Relaxed structures from a DFT study of an O vacancy near the interface of amorphous Al2O3 on β-Ga2O3(-201)

They can include metastable forms and reference structures, such as a clean host or a free molecule. Learned potentials proposed many of the starting structures, and made any amorphous part.

A reaction's end (Al48Ga60HO161, charge +1), relaxed in HSE06:
270
Lattice="10.5862 0 0 0.3246 10.5813 0 0 0 25.3893" pbc="T T T"
Al 0.465 9.941 0.017
Ga 5.977 8.681 0.112
Ga 3.682 6.662 0.2
Ga 9.879 2.255 0.34
Ga 7.837 0.139 0.414
Ga 1.687 4.245 0.415
O 3.374 4.859 0.815
O 5.452 6.945 0.783
O 7.603 9.079 1.048
O 0.988 2.682 1.074
O 6.221 4.01 1.146
O 0.393 5.518 1.079
O 4.768 9.944 1.112
O 9.595 0.462 1.179
O 3.884 1.907 1.228
O 8.393 6.131 1.178
O 6.654 1.415 1.277
O 2.624 7.68 1.298
O 10.486 8.487 1.331
O 1.846 10.424 1.31
O 8.84 3.366 1.444
Ga 6.46 5.881 2.003
Ga 4.34 3.76 2.061
Ga 3.218 9.275 2.147
Ga 2.075 1.605 2.206
Ga 1.046 7.178 2.239
Ga 8.695 8.02 2.182
Ga 5.074 0.788 2.397
Ga 7.279 2.882 2.462
Ga 9.393 4.936 2.475
Ga 10.845 10.105 2.621
O 4.942 5.306 3.11
O 2.767 3.208 3.159
O 7.128 7.357 3.17
O 3.311 0.388 3.278
O 5.505 2.533 3.314
O 9.893 6.712 3.277
O 7.673 4.618 3.352
O 2.074 6.033 3.448
O 4.294 8.19 3.444
O 1.503 8.832 3.398
O 0.628 1.077 3.474
O 9.265 9.439 3.484
O 6.445 10.264 3.542
O 8.316 1.754 3.638
O 10.52 3.931 3.6
Ga 3.794 6.488 3.946
Ga 5.994 8.538 4.005
Ga 10.012 2.256 4.147
Ga 1.666 4.352 4.07
Ga 7.791 0.089 4.166
Ga 3.158 0.546 5.116
Ga 9.758 6.885 5.137
Ga 5.362 2.686 5.154
Ga 7.577 4.715 5.186
Ga 1.441 8.94 5.225
O 4.862 0.997 5.664
O 9.244 5.226 5.747
O 3.109 9.446 5.747
O 7.065 3.048 5.754
O 0.841 7.306 5.757
O 4.21 3.849 5.938
O 1.491 4.5 5.942
O 6.386 5.896 5.9
O 3.68 6.618 5.869
O 5.942 8.718 5.944
O 10.869 10.193 5.942
O 2.061 1.738 5.961
O 9.863 2.385 6.005
O 8.619 8.054 6.05
O 7.67 0.158 6.052
Ga 7.03 7.354 6.871
Ga 9.38 9.613 6.903
Ga 6.177 10.565 6.886
Ga 0.531 1.168 6.998
Ga 8.113 2.035 7.037
Ga 2.678 3.262 6.985
Ga 10.29 4.155 6.991
Ga 4.827 5.365 6.951
Ga 1.895 6.239 6.961
Ga 4.104 8.348 6.954
O 2.524 7.796 7.946
O 9.316 0.76 7.994
O 6.535 1.424 7.984
O 0.917 2.914 7.999
O 8.722 3.59 8.007
O 3.102 5.034 7.992
O 0.327 5.69 7.99
O 5.307 7.131 7.965
O 4.752 9.903 7.962
O 1.566 0.062 8.202
O 3.74 2.18 8.19
O 5.9 4.309 8.197
O 8.056 6.451 8.216
O 10.26 8.557 8.221
H 7.396 9.303 8.238
Ga 3.255 0.506 8.775
Ga 5.409 2.643 8.801
Ga 7.569 4.77 8.818
Ga 9.763 6.872 8.793
Ga 1.389 8.972 8.787
Ga 9.2 0.907 9.873
Ga 0.795 3.047 9.872
Ga 2.988 5.156 9.875
Ga 5.184 7.26 9.854
Ga 7.336 9.388 9.889
O 0.317 1.35 10.381
O 2.505 3.465 10.385
O 4.689 5.588 10.41
O 6.873 7.694 10.415
O 9.04 9.806 10.407
O 5.854 0.009 10.629
O 3.127 0.637 10.623
O 8.039 2.115 10.62
O 10.22 4.243 10.629
O 9.671 6.998 10.65
O 4.012 8.447 10.608
O 1.26 9.092 10.632
O 5.301 2.776 10.653
O 7.478 4.9 10.671
O 1.833 6.345 10.664
Ga 1.353 0.287 11.634
Ga 4.638 9.992 11.644
Ga 6.483 1.543 11.666
Ga 3.534 2.42 11.672
Ga 8.67 3.661 11.659
Ga 5.7 4.539 11.717
Ga 0.26 5.772 11.688
Ga 7.893 6.639 11.724
Ga 2.46 7.878 11.667
Ga 10.086 8.74 11.678
O 1.975 1.826 12.616
O 4.12 3.978 12.645
O 10.699 10.302 12.61
O 4.726 1.186 12.72
O 6.93 3.304 12.734
O 6.317 6.083 12.689
O 8.52 8.191 12.653
O 2.875 9.617 12.666
O 7.525 0.451 12.832
O 9.717 2.58 12.82
O 1.301 4.683 12.844
O 9.12 5.427 12.767
O 0.682 7.545 12.784
O 5.687 8.915 12.829
O 3.468 6.85 12.944
Ga 9.218 0.909 13.359
Ga 0.818 3.011 13.396
Ga 7.364 9.363 13.427
Ga 2.962 5.16 13.463
Ga 5.161 7.281 13.474
Al 2.792 9.737 14.442
Al 4.667 1.213 14.531
Al 6.89 3.384 14.543
Al 9.143 5.501 14.599
Al 0.56 7.649 14.608
O 4.45 10.153 14.933
O 6.298 1.761 14.992
O 1.296 0.252 15.138
O 8.552 3.879 15.061
O 0.192 5.979 15.109
O 9.086 0.984 15.187
O 0.736 2.912 15.216
O 5.67 4.534 15.208
O 2.162 8.243 15.158
O 2.879 5.046 15.265
O 8.016 6.681 15.311
O 5.345 7.378 15.311
O 7.266 9.497 15.26
O 3.525 2.312 15.361
O 9.983 8.763 15.401
Al 6.441 6.074 15.921
Al 1.852 1.714 16.011
Al 7.305 0.684 16.122
Al 4.062 3.901 16.108
Al 9.643 2.738 16.211
Al 5.565 9.058 16.17
Al 10.497 10.362 16.178
Al 8.458 8.3 16.432
Al 1.366 5.164 16.452
O 7.969 2.274 17.046
Al 2.336 8.32 16.967
O 5.636 0.134 17.051
O 0.109 1.379 17.12
O 10.488 4.176 17.181
O 8.715 10.216 17.241
O 1.499 6.794 17.342
O 6.75 8.085 17.338
O 3.948 9.051 17.253
O 2.662 4.192 17.433
O 6.932 5.252 17.39
O 1.037 9.467 17.448
O 2.602 1.035 17.544
O 5.096 3.524 17.667
O 9.306 7.196 17.704
Al 4.089 0.141 17.912
Al 6.975 3.406 18.081
Al 1.076 0.432 18.283
Al 8.208 5.944 18.359
Al 3.817 4.119 18.73
Al 0.323 7.416 18.689
Al 7.785 0.527 18.828
Al 10.214 4.103 18.911
O 8.463 4.255 18.972
Al 6.626 8.264 19.113
O 6.624 1.911 19.157
O 10.694 5.743 19.553
O 2.105 7.905 19.621
O 4.365 0.439 19.661
O 4.171 5.562 19.672
O 7.478 6.799 19.72
O 4.923 8.337 19.714
O 7.542 9.623 19.712
O 9.129 0.678 19.904
O 0.452 2.869 19.857
O 10.304 8.581 19.92
O 1.155 0.174 19.952
O 3.482 2.935 19.997
Al 3.606 7.176 20.12
Al 5.213 2.06 20.27
Al 1.931 3.06 20.81
Al 1.231 9.104 20.835
Al 4.41 9.709 20.791
Al 10.519 1.27 20.901
Al 9.059 9.595 20.863
O 5.803 3.713 20.968
Al 5.026 5.295 21.34
Al 0.32 5.811 21.299
Al 7.984 6.485 21.39
O 1.659 4.65 21.661
O 9.237 5.228 21.84
O 4.088 6.858 21.805
O 2.909 9.42 21.761
O 1.561 1.82 21.949
O 8.648 8.019 21.916
O 10.597 10.233 21.922
O 5.408 1.467 21.968
O 0.902 7.307 22.001
O 6.406 6.235 22.075
O 5.526 9.317 22.093
O 9.488 2.201 22.248
O 8.142 10.519 22.341
Al 6.155 0.06 22.748
Al 5.603 3.129 22.748
O 4.287 4.404 22.766
Al 5.482 7.638 22.818
Al 8.887 3.73 22.899
Al 9.264 0.635 23.208
Al 2.643 4.755 23.154
O 7.188 3.689 23.483
Al 3.102 9.399 23.546
Al 1.731 1.714 23.667
Al 0.972 7.363 23.727
Al 8.623 8.303 23.654
O 6.918 7.969 23.986
O 3.047 0.522 24.097
O 2.052 3.403 24.139
O 2.182 6.117 24.218
O 9.859 7.047 24.244
O 4.263 8.144 24.191
O 1.527 8.94 24.265
O 0.235 1.024 24.362
O 5.268 2.41 24.399
O 9.731 4.146 24.424
O 9.414 9.725 24.413
O 6.191 10.493 24.506
O 8.255 1.673 24.694
Al 4.483 0.97 25.128
Al 6.815 2.875 25.124
Al 9.579 5.665 25.297

A reaction's end (Al48Ga60HO161, charge +1), relaxed in HSE06:
270
Lattice="10.5862 0 0 0.3246 10.5813 0 0 0 25.3893" pbc="T T T"
Al 0.462 9.943 0.019
Ga 5.969 8.68 0.109
Ga 3.669 6.661 0.201
Ga 9.874 2.257 0.343
Ga 7.833 0.137 0.419
Ga 1.68 4.24 0.425
O 3.366 4.857 0.821
O 5.441 6.942 0.778
O 7.595 9.078 1.049
O 0.982 2.677 1.083
O 0.387 5.517 1.08
O 4.764 9.944 1.119
O 9.591 0.462 1.183
O 3.883 1.904 1.242
O 6.21 4.002 1.161
O 8.382 6.119 1.176
O 6.649 1.411 1.288
O 2.613 7.682 1.3
O 10.476 8.489 1.334
O 1.847 10.425 1.32
O 8.827 3.36 1.451
Ga 6.447 5.876 1.997
Ga 4.331 3.756 2.068
Ga 2.074 1.6 2.221
Ga 1.033 7.18 2.24
Ga 8.687 8.02 2.184
Ga 3.212 9.275 2.153
Ga 5.072 0.781 2.408
Ga 7.268 2.877 2.475
Ga 9.372 4.938 2.48
Ga 10.835 10.102 2.623
O 4.933 5.305 3.11
O 2.76 3.209 3.16
O 7.12 7.346 3.156
O 3.323 0.388 3.307
O 5.504 2.513 3.346
O 9.876 6.714 3.277
O 7.663 4.604 3.373
O 2.061 6.034 3.439
O 4.284 8.188 3.433
O 1.484 8.832 3.409
O 0.623 1.071 3.478
O 9.252 9.444 3.488
O 10.512 3.933 3.592
O 6.443 10.258 3.558
O 8.306 1.759 3.657
Ga 3.779 6.49 3.932
Ga 5.988 8.524 3.988
Ga 10.011 2.258 4.129
Ga 1.654 4.356 4.056
Ga 7.786 0.091 4.186
Ga 9.737 6.893 5.14
Ga 3.206 0.514 5.155
Ga 5.369 2.632 5.188
Ga 7.567 4.715 5.206
Ga 1.394 8.953 5.237
O 9.245 5.22 5.744
O 4.906 0.949 5.766
O 7.057 3.043 5.811
O 0.828 7.297 5.752
O 3.078 9.425 5.751
O 4.222 3.824 5.945
O 1.488 4.494 5.929
O 6.394 5.914 5.91
O 3.661 6.604 5.855
O 5.907 8.681 5.914
O 2.074 1.713 5.958
O 9.884 2.382 5.992
O 8.598 8.071 6.034
O 10.815 10.182 5.982
O 7.655 0.23 6.08
Ga 4.821 5.384 6.918
Ga 7.032 7.379 6.917
Ga 6.227 10.371 6.931
Ga 0.539 1.148 6.99
Ga 8.19 2.043 6.991
Ga 2.658 3.264 6.957
Ga 10.298 4.161 6.989
Ga 1.885 6.234 6.953
Ga 4.07 8.326 6.954
Ga 9.313 9.606 6.989
O 9.298 0.783 8.023
O 0.914 2.906 7.99
O 8.73 3.584 7.996
O 3.103 5.025 7.985
O 0.34 5.674 7.996
O 5.287 7.126 7.957
O 2.514 7.772 7.951
O 4.7 9.881 7.962
O 6.492 1.525 8.13
O 1.553 0.055 8.207
O 3.697 2.188 8.182
O 5.899 4.36 8.18
O 8.083 6.423 8.207
O 10.279 8.528 8.223
Ga 3.241 0.503 8.771
Ga 5.247 2.821 8.849
Ga 7.585 4.758 8.818
Ga 9.776 6.854 8.803
Ga 1.395 8.959 8.793
H 6.716 1.057 8.952
Ga 7.374 9.338 9.557
Ga 9.241 0.867 9.922
Ga 0.809 3.047 9.866
Ga 2.98 5.178 9.871
Ga 5.208 7.257 9.852
O 0.352 1.347 10.39
O 2.523 3.472 10.381
O 4.692 5.581 10.404
O 6.898 7.711 10.376
O 9.034 9.769 10.385
O 5.929 0.019 10.533
O 3.156 0.64 10.617
O 8.052 2.099 10.608
O 10.231 4.239 10.624
O 4.026 8.443 10.599
O 1.273 9.094 10.632
O 5.297 2.799 10.674
O 7.481 4.888 10.664
O 1.832 6.357 10.663
O 9.676 6.984 10.653
Ga 1.38 0.277 11.645
Ga 4.705 9.989 11.569
Ga 6.506 1.516 11.657
Ga 3.543 2.425 11.692
Ga 8.677 3.665 11.66
Ga 5.707 4.548 11.735
Ga 0.263 5.775 11.696
Ga 7.897 6.662 11.695
Ga 2.469 7.89 11.671
Ga 10.076 8.743 11.664
O 1.993 1.824 12.625
O 10.704 10.305 12.597
O 4.758 1.179 12.698
O 6.943 3.303 12.73
O 4.129 3.981 12.663
O 6.327 6.1 12.672
O 8.543 8.171 12.674
O 2.888 9.616 12.658
O 7.544 0.451 12.835
O 9.731 2.577 12.812
O 1.315 4.682 12.84
O 9.124 5.419 12.758
O 0.688 7.546 12.778
O 5.704 8.929 12.802
O 3.48 6.854 12.937
Ga 9.235 0.909 13.363
Ga 0.828 3.012 13.394
Ga 7.383 9.359 13.406
Ga 2.97 5.17 13.468
Ga 5.171 7.3 13.458
Al 2.804 9.734 14.431
Al 4.682 1.206 14.515
Al 6.902 3.38 14.539
Al 9.149 5.5 14.589
Al 0.564 7.65 14.6
O 4.463 10.149 14.923
O 6.309 1.758 14.986
O 1.307 0.249 15.132
O 8.562 3.876 15.057
O 0.199 5.979 15.103
O 9.098 0.985 15.189
O 0.747 2.911 15.214
O 5.68 4.532 15.201
O 2.169 8.241 15.151
O 7.275 9.495 15.247
O 3.538 2.307 15.349
O 2.888 5.049 15.268
O 8.025 6.678 15.309
O 5.356 7.381 15.296
O 9.992 8.763 15.4
Al 6.446 6.074 15.913
Al 1.865 1.711 16.004
Al 7.313 0.679 16.115
Al 4.07 3.896 16.102
Al 9.652 2.736 16.21
Al 5.575 9.058 16.159
Al 10.505 10.36 16.179
Al 8.464 8.297 16.424
Al 1.371 5.163 16.451
O 5.646 0.131 17.048
O 7.975 2.271 17.045
Al 2.343 8.319 16.958
O 0.118 1.377 17.119
O 10.493 4.175 17.18
O 3.956 9.049 17.245
O 8.721 10.214 17.238
O 1.506 6.792 17.341
O 6.755 8.082 17.332
O 2.664 4.183 17.428
O 6.934 5.252 17.384
O 1.047 9.466 17.447
O 2.613 1.034 17.54
O 5.1 3.523 17.663
O 9.311 7.195 17.702
Al 4.099 0.137 17.908
Al 6.979 3.405 18.077
Al 1.088 0.432 18.28
Al 8.21 5.945 18.354
Al 3.818 4.115 18.727
Al 0.328 7.416 18.688
Al 7.786 0.527 18.823
Al 10.216 4.103 18.91
O 8.465 4.256 18.969
Al 6.627 8.263 19.107
O 6.625 1.912 19.156
O 10.697 5.743 19.554
O 2.106 7.904 19.625
O 4.369 0.436 19.659
O 4.171 5.557 19.672
O 7.479 6.798 19.716
O 4.924 8.334 19.712
O 7.542 9.623 19.707
O 9.126 0.678 19.906
O 0.452 2.871 19.859
O 10.305 8.582 19.919
O 1.155 0.176 19.951
O 3.483 2.934 19.997
Al 3.607 7.172 20.118
Al 5.216 2.059 20.273
Al 1.932 3.06 20.812
Al 1.232 9.106 20.834
Al 4.411 9.707 20.788
Al 10.517 1.271 20.9
Al 9.057 9.594 20.86
O 5.803 3.71 20.974
Al 5.024 5.292 21.342
Al 0.32 5.81 21.3
Al 7.983 6.484 21.388
O 1.659 4.649 21.665
O 9.236 5.226 21.843
O 4.088 6.857 21.805
O 2.909 9.423 21.761
O 8.647 8.018 21.915
O 10.597 10.234 21.922
O 5.405 1.465 21.973
O 1.56 1.821 21.952
O 0.9 7.306 22.004
O 6.405 6.234 22.074
O 5.527 9.315 22.091
O 9.485 2.2 22.251
O 8.14 10.515 22.344
Al 6.152 0.058 22.751
Al 5.6 3.127 22.754
O 4.284 4.403 22.771
Al 5.48 7.637 22.817
Al 8.883 3.729 22.902
Al 9.262 0.633 23.209
Al 2.641 4.754 23.16
O 7.184 3.688 23.492
Al 3.1 9.402 23.547
Al 1.727 1.715 23.67
Al 0.969 7.364 23.729
Al 8.621 8.302 23.653
O 6.915 7.968 23.986
O 3.042 0.524 24.103
O 2.046 3.404 24.145
O 2.183 6.121 24.22
O 9.856 7.045 24.247
O 4.261 8.149 24.191
O 1.525 8.942 24.268
O 0.231 1.024 24.366
O 5.264 2.409 24.408
O 9.727 4.139 24.431
O 9.412 9.724 24.415
O 6.184 10.491 24.51
O 8.249 1.67 24.701
Al 4.479 0.968 25.137
Al 6.813 2.872 25.132
Al 9.575 5.662 25.298
